Relaxed structures: P63/mmc Zn(0001) on Im-3m Ta(111)

3 cells of Zn(0001) on 1 of Ta(111), with [01-10] along [10-1]; the film is strained by +2.4% and +2.4% in the plane and −5.2% along its normal. The learned potential PET-MAD placed the film on the substrate, for up to three pairs of terminations. DFT then relaxed up to 6 Å on each side of the interface, with the rest of the substrate held and the rest of the film rigid, and the same atoms of each slab alone.

The interface (Ta13Zn15), relaxed in r2SCAN+rVV10:
28
Lattice="4.6585 0 0 -2.3292 4.0343 0 0 0 35.84" pbc="T T F"
Ta 0.004 0.003 6.812
Ta 2.335 1.345 7.554
Ta 0.008 2.689 8.297
Ta 0.004 0.003 9.409
Ta 2.332 1.346 10.309
Ta 0.001 2.69 11.27
Ta 0 0 12.225
Ta 2.306 1.355 13.178
Ta -0.025 2.695 14.151
Ta 4.638 0 15.054
Ta 2.296 1.351 16.055
Ta -0.027 2.695 17.027
Ta 4.639 0.001 17.761
Zn 2.309 1.34 18.779
Zn 0 2.599 19.779
Zn 2.348 3.926 20.354
Zn 0.857 1.353 22.24
Zn 3.176 2.533 22.275
Zn 0.713 3.966 22.279
Zn 2.346 1.259 24.509
Zn 0.017 2.604 24.509
Zn 2.347 3.948 24.509
Zn 0.795 1.259 26.723
Zn 3.124 2.604 26.723
Zn 0.795 3.948 26.723
Zn 2.346 1.264 29.026
Zn 0.016 2.608 29.026
Zn 2.346 3.953 29.026

The slab of Im-3m Ta(111) alone (Ta13), relaxed in r2SCAN+rVV10:
13
Lattice="4.6585 0 0 -2.3292 4.0343 0 0 0 24" pbc="T T F"
Ta 0.004 0.003 6.588
Ta 2.335 1.345 7.33
Ta 0.008 2.689 8.074
Ta 0.004 0.003 9.185
Ta 2.332 1.346 10.085
Ta 0.001 2.69 11.046
Ta 0 0 12.002
Ta 2.304 1.359 12.959
Ta -0.04 2.713 13.885
Ta 4.616 0.025 14.781
Ta 2.271 1.379 15.886
Ta -0.057 2.723 16.656
Ta 4.599 0.034 17.377

The strained slab of P63/mmc Zn(0001) alone (Zn15), relaxed in r2SCAN+rVV10:
15
Lattice="4.6585 0 0 -2.3292 4.0343 0 0 0 22.4" pbc="T T F"
Zn 2.335 1.24 6.684
Zn 0.006 2.584 6.68
Zn 2.335 3.929 6.682
Zn 0.785 1.235 8.987
Zn 3.114 2.58 8.987
Zn 0.785 3.925 8.987
Zn 2.336 1.234 11.203
Zn 0.007 2.579 11.203
Zn 2.336 3.924 11.203
Zn 0.785 1.235 13.418
Zn 3.114 2.579 13.418
Zn 0.785 3.924 13.418
Zn 2.335 1.24 15.72
Zn 0.006 2.584 15.72
Zn 2.335 3.929 15.72
